Relaxed point defects in BaSnO3 (Pm-3m)

Each is one defect in a periodic cell, named by the atoms that it adds and removes. Nearby atoms may have rearranged, and its site needn't be the most stable one. Unless it was free, the lattice is the bulk crystal's, which may come from another functional.

One O vacancy (Ba12O35Sn12, charge +2), loosely relaxed in r2SCAN:
59
Lattice="4.1313 8.2626 4.1313 4.1313 4.1313 -8.2626 -4.1313 8.2626 -4.1313" pbc="T T T"
Sn 2.054 10.34 -10.334
O 1.932 12.451 -10.338
O -2.05 10.335 -8.267
O 2.069 10.328 -8.265
O 1.945 14.454 -8.316
O 2.181 6.203 -8.215
Ba 0.004 12.341 -8.203
Ba 4.163 16.54 -8.225
O 2.232 4.194 -6.201
Sn 1.894 6.194 -6.203
O 2.196 8.205 -6.194
O 6.035 8.199 -6.2
Sn -2.084 10.32 -6.193
O -0.001 10.28 -6.162
Sn 2.078 10.316 -6.196
Sn 6.171 10.317 -6.2
O 4.127 10.354 -6.199
O 2.064 12.396 -6.203
O 6.193 12.397 -6.192
O 0.003 14.449 -6.176
Sn 2.058 14.463 -6.199
O 4.132 14.461 -6.203
O 2.068 16.522 -6.206
O 4.137 18.56 -6.194
O 2.196 6.198 -4.188
Ba 0.027 12.418 -4.163
Ba 4.101 12.38 -4.175
Ba 4.092 16.542 -4.168
Ba 0 8.264 -4.133
Ba 4.147 8.313 -4.078
O -2.188 10.329 -4.08
O 2.077 10.323 -4.139
O 6.201 10.328 -4.134
O 2.059 14.459 -4.13
O -2.06 4.13 -2.065
O 2.066 4.132 -2.069
O 0.002 6.248 -2.112
Sn 2.085 6.205 -2.075
O 2.096 8.267 -2.08
Sn -1.892 10.33 -2.064
O 0.075 10.315 -2.071
Sn 2.118 10.339 -2.066
Sn 6.224 10.339 -2.069
O 4.175 10.39 -2.077
O 2.064 12.394 -2.068
O -0.042 14.403 -2.066
Sn 2.015 14.449 -2.071
O 4.059 14.466 -2.055
O 2.042 16.521 -2.057
Ba -0.002 4.185 -0.067
Ba -0.013 16.475 -0.06
O 2.045 6.191 -0.002
Ba 0.042 8.246 0.031
Ba 4.132 8.263 -0.003
O 2.082 10.329 -0.006
Ba 4.105 12.367 0.029
O 2.05 14.464 0.002
O 4.13 10.334 2.047
Sn 2.076 10.325 2.062

One O vacancy (Ba12O35Sn12, charge +1, atomic moments summing to 0.7 μB), relaxed in r2SCAN:
59
Lattice="4.1313 8.2626 4.1313 4.1313 4.1313 -8.2626 -4.1313 8.2626 -4.1313" pbc="T T T"
O 1.975 12.409 -10.34
O 2.143 6.2 -8.257
O -2.048 10.329 -8.268
O 2.069 10.328 -8.265
O 1.984 14.456 -8.274
Ba 0.004 12.345 -8.212
O 2.179 4.148 -6.201
Sn 2.004 6.196 -6.203
O 2.155 8.248 -6.191
O 6.088 8.246 -6.199
Sn -2.074 10.322 -6.204
O 0.001 10.297 -6.171
Sn 2.072 10.33 -6.196
Sn 6.183 10.331 -6.199
O 4.127 10.362 -6.191
O 2.059 12.397 -6.193
O 0.002 14.457 -6.166
Sn 2.062 14.461 -6.189
O 4.132 14.461 -6.202
O 2.065 16.521 -6.197
O 4.138 18.554 -6.202
O 2.16 6.197 -4.147
Ba 0.001 8.263 -4.134
Ba 4.137 8.311 -4.081
O -2.154 10.328 -4.121
O 2.065 10.329 -4.131
O 6.2 10.328 -4.134
Ba 0.006 12.404 -4.143
Ba 4.123 12.388 -4.146
O 2.077 14.456 -4.127
Ba 4.121 16.531 -4.146
O 2.066 4.131 -2.068
Sn -2.07 6.195 -2.072
O 0.001 6.229 -2.101
Sn 2.076 6.203 -2.065
O 2.075 8.271 -2.071
Sn -2.003 10.329 -2.065
O 0.01 10.326 -2.072
Sn 2.081 10.335 -2.068
Sn 6.212 10.326 -2.069
O 4.151 10.363 -2.069
O 2.065 12.394 -2.068
O -0.018 14.428 -2.073
Sn 2.052 14.453 -2.069
O 4.122 14.458 -2.058
O 2.061 16.517 -2.066
Ba -0.002 4.179 -0.056
Ba -0.004 16.477 -0.056
O 2.044 6.197 -0.001
Ba 0.012 8.257 0.009
Ba 4.132 8.262 -0.002
O 2.062 10.332 -0.01
Ba 0.01 12.4 0.009
Ba 4.126 12.383 0.007
O 2.063 14.459 -0.005
O 4.131 10.328 2.034
O 2.065 8.267 2.061
Sn 2.071 10.327 2.052
O 2.077 12.39 2.056

One Ba vacancy (Ba11O36Sn12, charge -2), loosely relaxed in r2SCAN:
59
Lattice="4.1313 8.2626 4.1313 4.1313 4.1313 -8.2626 -4.1313 8.2626 -4.1313" pbc="T T T"
O 0.002 10.258 -10.257
O 2.09 10.318 -8.276
Ba -0.01 12.384 -8.3
O 2.067 14.475 -8.274
O -1.985 8.265 -6.281
O 0.003 6.196 -6.197
Sn 2.089 6.173 -6.231
O 2.051 8.261 -6.189
Sn -2.086 10.304 -6.185
O 0.007 10.347 -6.229
Sn 2.072 10.325 -6.213
O 4.136 10.312 -6.204
O 2.081 12.396 -6.215
O 0.005 14.458 -6.198
Sn 2.077 14.468 -6.208
O 4.14 14.477 -6.227
O 2.048 16.531 -6.192
O 4.13 6.279 -6.135
Ba -0.024 8.252 -4.152
O 2.064 6.207 -4.138
Ba 4.139 8.265 -4.145
O 2.062 10.332 -4.141
O 6.128 10.254 -4.136
O -1.974 10.4 -4.145
Ba 0.001 12.396 -4.137
Ba 4.165 12.408 -4.129
O 2.094 14.448 -4.143
O 6.12 14.532 -4.139
Ba 4.137 16.527 -4.142
O 0.007 14.396 -2.166
O 0.006 2.135 -2.142
O -2.057 4.133 -2.077
O 2.082 4.13 -2.083
Sn -2.09 6.22 -2.103
O 0 6.194 -2.073
Sn 2.064 6.194 -2.074
O 2.067 8.264 -2.07
Sn -2.092 10.307 -2.106
O 0.003 10.338 -2.062
Sn 2.068 10.336 -2.07
O 4.132 10.324 -2.068
Sn 6.225 10.357 -2.094
O -2.055 12.396 -2.077
O 2.075 12.4 -2.089
Sn 2.048 14.489 -2.05
O -1.992 8.265 -1.998
O 6.13 12.396 -2.004
Ba 0.004 4.118 -0.01
O 2.055 6.188 -0.009
Ba 0.005 8.265 -0.009
Ba 4.145 8.277 0.02
O 2.066 10.338 -0.006
O 6.194 10.332 -0.009
Ba 0.005 12.411 -0.008
Ba 4.135 12.396 -0.008
O 2.133 14.393 -0.011
O 1.99 8.264 1.985
Sn 2.099 6.223 2.086
Sn 2.098 10.308 2.085

One Sn vacancy (Ba12O36Sn11, charge -4), loosely relaxed in r2SCAN:
59
Lattice="4.1313 8.2626 4.1313 4.1313 4.1313 -8.2626 -4.1313 8.2626 -4.1313" pbc="T T T"
Ba 0.143 12.536 -8.392
Ba 0.017 8.275 -8.262
O 2.07 10.287 -8.249
Ba 4.28 8.133 -8.111
O 2.057 14.463 -8.099
Sn -2.046 10.343 -6.259
O 0.024 10.343 -6.256
Sn 2.008 6.212 -6.18
O 3.968 6.191 -6.191
O 2.016 8.28 -6.207
Sn 2.071 10.326 -6.203
O 4.117 10.365 -6.201
O 2.079 12.374 -6.153
O 4.148 14.467 -6.162
O 4.113 18.537 -6.179
Sn 2.049 14.442 -6.138
O 2.039 16.541 -6.139
Ba 4.258 8.117 -4.281
O -2.056 10.323 -4.298
O 2.123 10.314 -4.155
Ba 0.005 4.143 -4.118
O 2.011 6.209 -4.111
O 6.178 10.376 -4.114
Ba 4.129 12.38 -4.149
O 2.094 14.462 -4.118
O 6.16 14.451 -4.149
Ba -3.974 8.411 -3.974
Ba -0.124 8.404 -3.985
Ba -0.142 12.25 -4.005
O 2.055 4.148 -2.113
Sn -2.059 6.126 -2.062
O 0.017 6.156 -2.065
Sn 2.063 6.196 -2.064
O -2.071 8.09 -2.073
O 2.117 8.243 -2.059
O 0.165 10.332 -2.076
Sn 2.126 10.31 -2.086
Sn 6.21 10.327 -2.079
O 2.126 12.41 -2.094
O 0.021 14.512 -2.087
Sn 2.055 14.458 -2.056
O 4.118 14.454 -2.091
O 2.096 16.506 -2.125
O 4.11 6.18 -2.009
O 4.147 10.331 -2.042
O 6.138 12.375 -2.042
Ba -0.146 8.391 -0.154
Ba -0.154 12.241 -0.159
O 2.063 6.236 -0.018
Ba 4.116 8.247 -0.004
O 2.105 10.334 0.014
O 6.172 10.323 -0.017
O 2.085 14.407 -0.021
O 4.117 10.318 2.027
O 2.075 4.301 2.068
Sn 2.062 6.266 2.058
O 2.06 8.28 2.061
Sn 2.067 10.327 2.063
O 2.072 12.374 2.067

One Sn vacancy (Ba12O36Sn11, charge -3, atomic moments summing to 0.9 μB), loosely relaxed in r2SCAN:
59
Lattice="4.1313 8.2626 4.1313 4.1313 4.1313 -8.2626 -4.1313 8.2626 -4.1313" pbc="T T T"
Ba 0.141 12.529 -8.389
Ba 0.005 8.268 -8.26
O 2.063 10.302 -8.251
O 2.046 14.455 -8.106
Sn -2.058 10.341 -6.266
Sn 2 6.211 -6.192
O 3.976 6.197 -6.181
O 2.018 8.281 -6.21
O 0.013 10.348 -6.24
Sn 2.066 10.328 -6.199
O 4.117 10.35 -6.195
O 2.082 12.376 -6.152
O -0.011 14.438 -6.156
O 4.148 14.467 -6.17
O 2.046 16.538 -6.15
O 4.118 18.545 -6.187
Sn 2.06 14.444 -6.13
Ba 4.258 8.129 -4.264
O -2.045 10.331 -4.289
Ba 0.005 4.137 -4.129
O 2.03 6.212 -4.121
O 2.105 10.311 -4.146
O 6.186 10.369 -4.118
Ba 4.129 12.385 -4.136
O 2.088 14.463 -4.114
O 6.171 14.452 -4.149
Ba -3.997 8.391 -4.002
Ba -0.124 8.393 -4.001
Ba -0.137 12.257 -4.008
O 2.052 4.147 -2.113
Sn -2.06 6.118 -2.066
O 0.017 6.171 -2.071
Sn 2.068 6.194 -2.068
O -2.07 8.098 -2.07
O 2.115 8.242 -2.056
O 0.157 10.326 -2.086
Sn 2.134 10.312 -2.075
Sn 6.209 10.326 -2.079
O 2.112 12.407 -2.086
O 0.015 14.503 -2.08
Sn 2.056 14.458 -2.056
O 4.115 14.451 -2.087
O 2.089 16.509 -2.115
O 4.149 10.334 -2.046
O 6.153 12.378 -2.048
Ba -0.129 8.369 -0.128
Ba -0.133 12.261 -0.133
O 2.069 6.221 -0.016
Ba 4.129 8.255 -0.006
O 2.093 10.333 0.014
O 6.178 10.322 -0.02
O 2.078 14.415 -0.017
Ba 0.129 4.023 0.124
O 4.116 10.317 2.035
O 2.073 4.293 2.066
Sn 2.063 6.273 2.062
O 2.055 8.281 2.056
Sn 2.067 10.327 2.063
O 2.077 12.373 2.072

One interstitial O atom (Ba12O37Sn12, charge -2), loosely relaxed in r2SCAN:
61
Lattice="4.1313 8.2626 4.1313 4.1313 4.1313 -8.2626 -4.1313 8.2626 -4.1313" pbc="T T T"
O 0 10.324 -10.304
O 2.07 12.399 -10.262
Sn 2.058 14.462 -10.312
O 2.078 16.552 -10.177
Ba 0.166 8.267 -8.336
O 2.076 10.323 -8.269
O 2.058 6.186 -8.234
Ba -0.022 12.368 -8.192
Ba 4.1 12.399 -8.244
O 2.064 14.45 -8.233
O 2.063 12.363 -6.27
Sn 2.048 6.215 -6.162
O -0.002 6.295 -6.178
O 2.136 8.266 -6.178
Sn -2.061 10.031 -6.16
O 0.012 10.258 -6.168
Sn 2.073 10.318 -6.196
O 4.132 10.324 -6.176
O 6.116 12.393 -6.18
Sn 6.212 14.446 -6.173
Sn 2.073 14.454 -6.157
O 4.148 14.487 -6.204
O 2.055 16.523 -6.221
O 4.115 6.182 -6.14
Sn 6.19 10.338 -6.141
O -2.071 8.273 -5.001
O 2.069 14.165 -4.156
O 2.071 2.34 -4.124
Ba 0.001 4.136 -4.103
O 2.072 6.219 -4.103
Ba 4.157 8.264 -4.097
O 2.083 10.332 -4.118
O 6.175 10.356 -4.071
O -2.062 10.642 -4.053
Ba 0.008 12.396 -4.103
Ba 4.079 12.414 -4.052
Ba 0.158 8.276 -4.008
Ba 8.1 12.389 -3.998
O 2.071 16.51 -3.182
Sn -2.051 6.205 -2.083
O 4.126 6.202 -2.06
O 6.115 12.425 -2.051
O -1.965 4.103 -2.001
O 2.058 4.118 -2.044
O 0.016 6.226 -2.014
Sn 2.068 6.152 -2.033
O 2.069 8.267 -2.024
O 0.006 10.325 -2.011
O 4.119 10.308 -2.045
Sn 6.185 10.323 -1.994
Sn 2.065 10.384 -2.038
O 2.062 12.417 -2.047
O -0.013 14.538 -2.026
Sn 2.062 14.751 -2.026
Ba 3.984 8.247 -0.054
Ba 0.042 4.112 -0.011
O 2.063 6.177 0.047
O 2.071 10.325 0.031
Ba 0.031 12.419 -0.01
O 2.067 14.165 0.053
O 4.133 10.227 2.108

One interstitial O atom (Ba12O37Sn12, charge -1, atomic moments summing to 0.9 μB), loosely relaxed in r2SCAN:
61
Lattice="4.1313 8.2626 4.1313 4.1313 4.1313 -8.2626 -4.1313 8.2626 -4.1313" pbc="T T T"
O 0.001 10.327 -10.302
Sn 2.061 14.47 -10.309
O 2.078 16.549 -10.198
Ba 0.148 8.266 -8.323
O 2.07 10.334 -8.261
O 2.062 6.193 -8.233
Ba -0.017 12.387 -8.211
Ba 4.115 12.4 -8.241
O 2.066 14.454 -8.233
O 2.06 12.37 -6.255
Sn 2.052 6.209 -6.16
O -0.004 6.282 -6.167
O 2.125 8.267 -6.179
Sn -2.063 10.206 -6.159
O 0.006 10.266 -6.163
Sn 2.071 10.325 -6.184
O 4.132 10.326 -6.172
Sn 6.193 10.332 -6.151
O 6.136 12.39 -6.17
Sn 2.069 14.449 -6.157
Sn 6.21 14.448 -6.174
O 4.143 14.481 -6.193
O 2.056 16.52 -6.151
O 4.119 6.182 -6.146
O -2.072 8.283 -5.157
O 2.078 2.294 -4.12
Ba 0.004 4.13 -4.101
O 2.069 6.213 -4.101
Ba 4.15 8.259 -4.094
O 2.079 10.335 -4.11
O 6.186 10.336 -4.076
O -2.068 10.596 -4.062
Ba 0.004 12.397 -4.101
Ba 4.094 12.405 -4.079
O 2.071 14.208 -4.141
Ba 0.157 8.275 -4.022
Ba 8.109 12.393 -4.011
O 2.076 16.507 -3.026
Sn -2.05 6.2 -2.075
O 4.126 6.195 -2.053
O -2.06 8.269 -2.065
O 6.125 12.417 -2.059
O -1.985 4.109 -2.001
O 2.059 4.112 -2.043
O 0.014 6.218 -2.024
Sn 2.069 6.161 -2.035
O 2.067 8.264 -2.031
O 0.006 10.329 -2.02
O 4.119 10.314 -2.045
Sn 6.185 10.326 -2.001
Sn 2.064 10.366 -2.036
O 2.066 12.416 -2.039
O -0.004 14.528 -2.033
Sn 2.064 14.583 -2.037
Ba 0.036 4.125 0.007
O 2.062 6.181 0.038
Ba 3.985 8.253 -0.049
O 2.067 10.327 0.03
Ba 0.016 12.402 0.01
O 2.06 14.217 0.047
O 4.137 10.24 2.1

One interstitial Ba atom (Ba13O36Sn12, charge +2), loosely relaxed in r2SCAN:
61
Lattice="4.1313 8.2626 4.1313 4.1313 4.1313 -8.2626 -4.1313 8.2626 -4.1313" pbc="T T T"
O 1.895 12.422 -10.496
O 0.017 10.143 -10.146
Ba 0.022 12.43 -8.271
O 1.915 6.413 -8.24
Ba 0.006 8.28 -8.226
O -2.04 10.353 -8.244
O 2.128 10.428 -8.235
O 2.124 14.41 -8.231
O 2.252 4.151 -6.339
O 0.02 6.216 -6.174
O 2.072 8.322 -6.16
O 0.029 10.321 -6.246
Sn -1.981 10.404 -6.235
Sn 2.068 10.371 -6.156
O 4.14 10.417 -6.214
O 4.143 14.413 -6.223
O 0.02 14.473 -6.18
Sn 2.065 14.459 -6.159
O 2.06 16.507 -6.163
Sn 2.03 6.271 -6.116
O 2.065 12.415 -6.149
O 4.148 6.418 -5.986
O -2.204 8.285 -6.017
Ba 0.036 4.153 -4.127
O -1.882 6.017 -4.116
O 2.02 6.185 -4.105
Ba -0.009 8.299 -4.11
Ba 4.121 8.285 -4.079
O 6.027 10.151 -4.109
O 2.083 10.346 -4.112
O -1.851 10.544 -4.116
Ba 0.052 12.417 -4.142
Ba 4.181 12.402 -4.116
O 2.154 14.514 -4.119
O 0.025 2.278 -2.222
O 0.024 14.286 -2.239
O 2.098 4.192 -2.055
Sn 2.108 6.241 -2.065
O 2.118 8.284 -2.072
Sn 2.104 10.328 -2.068
O 2.096 12.377 -2.068
Sn 2.142 14.428 -2.109
O -2.036 4.153 -2.042
Sn -2.001 6.198 -2.003
O 0.029 6.3 -2.005
O 0.032 10.275 -2.006
Sn 6.153 10.295 -1.99
Sn -1.994 10.38 -1.996
O 4.144 10.389 -1.98
O -2.044 12.415 -2.049
Ba 0.026 1.368 0.026
Ba 0.012 4.488 0.012
O 2.048 6.29 0.007
Ba 0.022 8.283 0.022
Ba 4.149 8.27 0.046
O 2.04 10.278 0.011
Ba 0.024 12.093 0.023
Ba 0.009 15.209 0.007
Sn 2.035 6.187 2.034
Sn 2.042 10.371 2.041
O 2.268 8.277 2.269

One interstitial Sn atom (Ba12O36Sn13, charge +4), loosely relaxed in r2SCAN:
61
Lattice="4.1313 8.2626 4.1313 4.1313 4.1313 -8.2626 -4.1313 8.2626 -4.1313" pbc="T T T"
O 0.005 10.474 -10.316
Sn 2.11 10.279 -10.224
Sn 2.209 14.616 -10.144
Ba 0.016 12.397 -8.269
O 2.136 10.359 -8.242
Ba 4.16 12.404 -8.217
O 1.904 14.473 -8.212
Ba 4.116 16.595 -8.178
O 4.505 5.668 -6.734
O 0.02 10.206 -6.309
Sn 6.084 10.272 -6.277
Sn -2.036 10.426 -6.263
O 6.029 12.393 -6.303
O 4.093 14.477 -6.252
Sn 1.956 6.175 -6.222
O 2.237 8.199 -6.207
O 6.016 8.269 -6.235
Sn 2.059 10.358 -6.204
O 4.072 10.378 -6.157
O 1.993 12.428 -6.156
Sn 2.041 14.493 -6.157
Sn 6.15 14.505 -6.226
O 2.107 16.54 -6.169
O 6.138 16.547 -6.232
O -0.081 6.333 -6.053
O -2.222 8.345 -5.873
Ba 7.375 12.232 -4.287
O 2.253 6.185 -4.191
Ba 4.126 16.535 -4.155
Ba 0.019 4.108 -4.121
Ba 0.496 8.244 -4.143
O 6.044 10.212 -4.139
O -1.651 10.358 -4.13
O 2.025 10.376 -4.102
Ba 3.929 12.401 -4.129
Ba 0.038 12.464 -4.129
O 6.02 14.46 -4.136
O 2.077 14.571 -4.07
O -2.23 6.528 -4.045
Ba 4.14 8.326 -4.042
Sn -2.428 8.568 -3.847
O 0.026 6.097 -2.202
O 2.156 4.149 -2.079
Sn 2.087 6.192 -2.054
O 4.114 10.32 -2.066
O 6.051 12.398 -2.054
Sn 2.003 14.472 -2.057
O 4.124 6.263 -1.972
O -1.669 8.272 -2.046
O 2.052 8.277 -2.037
Sn 6.159 10.298 -2.018
Sn 2.086 10.375 -2.004
O -0.077 14.464 -2.043
O 0.005 2.061 -1.889
O 0.058 10.49 -1.889
O 2.094 12.461 -1.949
Ba -0.014 4.098 -0.018
O 1.979 6.155 -0.022
Ba 4.068 8.273 0.003
O 6.12 10.27 0.015
O 2.155 10.364 0.031

One interstitial Sn atom (Ba12O36Sn13, charge +2), loosely relaxed in r2SCAN:
61
Lattice="4.1313 8.2626 4.1313 4.1313 4.1313 -8.2626 -4.1313 8.2626 -4.1313" pbc="T T T"
O 0.017 10.432 -10.427
Ba 0.016 8.266 -8.27
O 2.053 10.347 -8.279
Ba 0.016 12.403 -8.284
O 2.023 14.448 -8.271
O 4.161 6.078 -6.33
O 4.125 10.304 -6.274
O 0.025 6.188 -6.206
Sn 2.064 6.232 -6.166
O -1.807 8.269 -6.151
O 2.137 8.275 -6.179
Sn 2.09 10.348 -6.229
Sn -2.013 10.376 -6.249
O 0.049 10.375 -6.242
O 2.093 12.408 -6.189
O 0.023 14.456 -6.194
Sn 2.069 14.469 -6.212
O 4.117 14.494 -6.248
O 2.102 16.512 -6.185
O 1.93 4.117 -6.026
O 6.03 10.156 -4.151
Ba 0.031 12.39 -4.153
Ba 3.918 12.389 -4.152
Ba 7.137 12.38 -4.158
O 6.05 14.624 -4.151
Ba 0.024 4.141 -4.124
O -1.815 6.244 -4.124
O 2.145 6.218 -4.118
Sn -2.556 8.279 -4.127
Ba 0.405 8.279 -4.11
Ba 4.154 8.262 -4.108
O -1.786 10.288 -4.131
O 2.108 10.345 -4.125
O 2.053 14.475 -4.133
O 2.073 18.525 -4.123
O 2.09 4.123 -2.084
O -1.785 8.267 -2.121
O 2.074 12.406 -2.068
Sn 2.102 14.426 -2.107
O 0.027 1.984 -1.968
O 0.054 6.139 -2.017
Sn -2.009 6.152 -2.02
Sn 2.105 6.179 -2.043
O 2.099 8.26 -2.024
Sn 2.092 10.338 -2.03
O 4.13 10.294 -2.036
Sn 6.171 10.269 -2.019
Sn -2.006 10.378 -2.013
O 0.048 10.392 -2
O 0.016 14.546 -1.957
Ba 0.003 4.094 -0.01
O 2.15 6.135 -0.01
Ba 0.018 8.269 -0.007
Ba 4.116 8.254 0.022
O 2.126 10.39 0
Ba 0.004 12.433 0.001
O 1.919 8.262 1.879
O 2.065 4.118 2.007
Sn 2.034 6.146 1.999
Sn 2.038 10.378 2.008
O 2.062 12.409 2.02

One interstitial Sn atom (Ba12O36Sn13, charge +3, atomic moments summing to 0.9 μB), loosely relaxed in r2SCAN:
61
Lattice="4.1313 8.2626 4.1313 4.1313 4.1313 -8.2626 -4.1313 8.2626 -4.1313" pbc="T T T"
O 0.011 10.463 -10.398
Sn 2.092 10.272 -10.232
Sn 2.097 14.555 -10.229
Ba -0.002 8.273 -8.252
Ba -0.006 12.422 -8.26
Ba 4.113 8.25 -8.247
O 2.052 10.376 -8.245
Ba 4.138 12.414 -8.241
O 1.998 14.449 -8.243
Ba 4.109 16.577 -8.235
O 4.158 6.067 -6.34
Sn -2.047 10.419 -6.261
O 6.039 12.409 -6.318
Sn 2.049 6.229 -6.163
O 2.144 8.281 -6.177
O 0.009 10.328 -6.208
O 4.104 10.342 -6.222
Sn 6.145 10.303 -6.241
Sn 2.068 10.368 -6.201
O 2.04 12.421 -6.163
Sn 2.049 14.482 -6.187
O 4.096 14.489 -6.239
Sn 6.144 14.512 -6.231
O 2.101 16.532 -6.175
O 6.166 16.543 -6.219
O -0.011 6.256 -6.131
O -1.934 8.284 -6.083
Ba 0.008 4.152 -4.118
O 2.155 6.219 -4.107
O -1.935 6.31 -4.104
Sn -2.44 8.302 -4.094
Ba 0.497 8.286 -4.1
Ba 4.161 8.288 -4.083
O 6.039 10.212 -4.136
O -1.859 10.263 -4.111
O 2.086 10.363 -4.103
Ba 0.017 12.412 -4.135
Ba 3.943 12.393 -4.136
Ba 7.231 12.382 -4.138
O 2.059 14.507 -4.117
O 6.019 14.576 -4.131
O 2.042 18.546 -4.12
O 0.017 6.171 -2.057
O -1.858 8.282 -2.134
Sn 2.07 14.412 -2.116
O 2.083 4.149 -2.045
Sn 2.089 6.198 -2.022
O 4.136 6.228 -2.019
O 2.081 8.276 -2.009
O 4.114 10.304 -2.036
Sn 6.156 10.293 -2.02
O 0.014 10.39 -1.996
Sn 2.076 10.356 -2.008
O 2.067 12.413 -2.023
O 0 14.553 -1.961
O 0.012 2 -1.927
O 6.035 12.398 -1.94
O 2.085 6.166 0.009
Ba 4.09 8.271 0.028
O 2.115 10.391 0.022
O 2.037 4.145 2.017

O in place of one Ba atom (Ba11O37Sn12, charge -2), loosely relaxed in r2SCAN:
60
Lattice="4.1313 8.2626 4.1313 4.1313 4.1313 -8.2626 -4.1313 8.2626 -4.1313" pbc="T T T"
Sn 2.03 10.361 -10.36
O 2.066 8.27 -10.259
O 2.105 16.558 -10.236
O 0 10.274 -10.125
O 2.161 10.371 -8.26
Ba 0.034 12.403 -8.257
O 2.033 14.441 -8.254
Ba 0.04 8.251 -8.226
O 4.155 14.468 -6.276
Sn 2.104 6.161 -6.213
O 4.144 6.299 -6.156
O -1.957 8.269 -6.191
O 2.082 8.259 -6.234
O 0.032 10.34 -6.233
Sn 2.109 10.321 -6.201
O 4.191 10.323 -6.154
O 2.098 12.396 -6.162
Sn 2.101 14.481 -6.186
O 2.081 16.538 -6.186
O 0.02 6.197 -6.118
Sn -2.08 10.302 -6.128
O 0.023 14.469 -6.137
O 2.03 4.141 -5.98
O 7.095 10.632 -4.511
Ba 0.051 12.364 -4.173
Ba -0.025 4.15 -4.103
O 2.124 6.287 -4.129
Ba -0.017 8.25 -4.139
Ba 4.137 8.253 -4.128
O 2.069 10.275 -4.127
O -1.943 10.469 -4.112
Ba 4.15 12.438 -4.113
O 6.083 14.447 -4.127
O 2.252 14.496 -4.147
O 2.03 18.525 -4.036
O 5.791 10.363 -3.839
O 0.078 14.425 -2.5
O 0.008 2.154 -2.071
O 2.106 4.127 -2.142
O -0.011 6.194 -2.148
Sn 2.066 6.191 -2.097
Sn -2.082 10.328 -2.084
O 2.083 12.402 -2.142
Sn 2.054 14.492 -2.061
O -1.989 8.278 -2.038
O 2.061 8.263 -2.002
O 0.01 10.344 -2.027
Sn 2.076 10.339 -2.047
O 4.117 10.319 -1.983
Sn 6.227 10.361 -1.89
O 1.952 6.087 -0.078
Ba -0.016 4.107 -0.016
Ba -0.012 8.28 -0.027
Ba 4.16 8.305 0.008
O 2.091 10.432 0.008
Ba 0.023 12.38 0.013
O 2.045 14.332 -0.013
O 1.995 8.279 1.814
Sn 2.151 6.234 1.919
Sn 2.101 10.3 2.087

O in place of one Ba atom (Ba11O37Sn12, charge -1, atomic moments summing to 0.9 μB), loosely relaxed in r2SCAN:
60
Lattice="4.1313 8.2626 4.1313 4.1313 4.1313 -8.2626 -4.1313 8.2626 -4.1313" pbc="T T T"
Sn 2.034 10.359 -10.354
O 2.06 8.265 -10.275
Sn 2.049 14.45 -10.339
O -0.004 10.261 -10.179
O 2.089 16.585 -10.209
O 2.132 10.362 -8.255
Ba 0.039 12.404 -8.263
O 2.069 14.454 -8.258
Ba 0.049 8.245 -8.218
O -2.078 10.245 -8.136
O 0.018 6.199 -6.162
Sn 2.108 6.152 -6.224
O -1.986 8.257 -6.186
O 2.101 8.256 -6.235
O 0.024 10.319 -6.191
Sn 2.096 10.318 -6.199
O 2.095 12.393 -6.169
O 0.019 14.473 -6.185
Sn 2.091 14.475 -6.195
O 4.15 14.461 -6.23
O 2.08 16.548 -6.218
O 4.148 6.284 -6.127
Sn -2.089 10.294 -6.104
O 4.195 10.347 -6.134
O 2.007 4.117 -6.027
O 7.005 11.002 -4.514
O 2.097 6.263 -4.151
Ba 0.056 12.363 -4.179
Ba -0.022 4.155 -4.098
Ba 4.106 8.236 -4.13
Ba -0.026 8.253 -4.136
O 2.098 10.291 -4.129
O -1.966 10.49 -4.094
Ba 4.134 12.444 -4.109
O 6.104 14.445 -4.131
O 2.151 14.503 -4.14
O 6.019 10.285 -3.884
O 0.035 14.355 -2.335
O 0.001 2.144 -2.094
O 2.098 4.121 -2.137
O -0.008 6.19 -2.123
Sn 2.065 6.185 -2.122
Sn 2.083 10.33 -2.059
O 2.106 12.396 -2.125
O -1.98 8.272 -2.023
O 2.069 8.262 -2.023
O 4.155 10.31 -2.031
O 0.009 10.356 -2.048
Sn 2.06 14.487 -2.041
Sn 6.233 10.352 -1.835
O 2.003 6.1 -0.109
Ba -0.026 4.087 -0.028
Ba -0.021 8.285 -0.041
Ba 4.165 8.277 0.029
O 2.079 10.4 0
Ba 0.045 12.384 0.009
O 2.067 14.333 -0.003
O 1.999 8.264 1.828
Sn 2.105 6.213 1.86
Sn 2.1 10.304 2.088

O in place of one Sn atom (Ba12O37Sn11, charge -2), loosely relaxed in r2SCAN:
60
Lattice="4.1313 8.2626 4.1313 4.1313 4.1313 -8.2626 -4.1313 8.2626 -4.1313" pbc="T T T"
Sn 2.074 10.256 -10.294
O 0.018 10.361 -10.318
O 1.816 12.47 -10.121
O 2.429 13.732 -9.557
Ba 0.009 8.27 -8.269
O 2.071 10.23 -8.277
Ba -0.113 12.434 -8.276
O 1.789 14.35 -8.328
Ba 4.197 4.32 -8.158
Sn -2.064 10.334 -6.251
O 0.016 10.409 -6.274
O 4.129 10.363 -6.253
O 2.108 12.39 -6.297
O 4.099 14.454 -6.319
O 2.081 16.48 -6.265
Sn 1.976 6.229 -6.191
O 3.919 6.234 -6.22
Sn 2.068 10.347 -6.223
O 6.18 12.41 -6.169
O 0.019 14.444 -6.245
O 1.946 8.312 -6.142
Sn 2.053 14.403 -6.142
Ba 4.171 8.192 -4.308
O -2.052 10.274 -4.296
O 2.173 10.42 -4.175
O 6.082 14.523 -4.191
Ba -0.006 4.145 -4.118
O 1.961 6.17 -4.111
O -2.045 6.405 -4.064
O 6.185 10.365 -4.116
Ba 4.138 12.389 -4.135
O 2.082 14.393 -4.123
Ba -0.062 8.438 -4.045
Ba -0.14 12.262 -4.011
O 2.112 16.52 -2.218
O 2.006 4.168 -2.086
Sn 2.062 6.214 -2.079
O 2.153 8.249 -2.129
Sn 2.168 10.325 -2.09
Sn 6.218 10.323 -2.102
O 0.227 10.384 -2.146
O 6.115 12.381 -2.079
O 4.102 14.469 -2.081
O -0.028 6.309 -2.037
O 4.172 10.317 -2.044
O 2.142 12.452 -1.95
O 0.041 14.538 -2.037
Sn 2.062 14.493 -2.032
Ba -0.102 12.279 -0.182
O 2.121 6.278 -0.032
Ba 0.11 8.216 0.005
Ba 4.151 8.246 -0.019
O 2.118 10.248 -0.001
O 6.189 10.332 -0.04
Ba 0.176 3.979 0.165
O 2.036 12.382 1.931
Sn 2.063 10.342 2.037
O 4.11 10.321 2.017
O 2.098 4.295 2.068
Sn 2.095 6.253 2.076
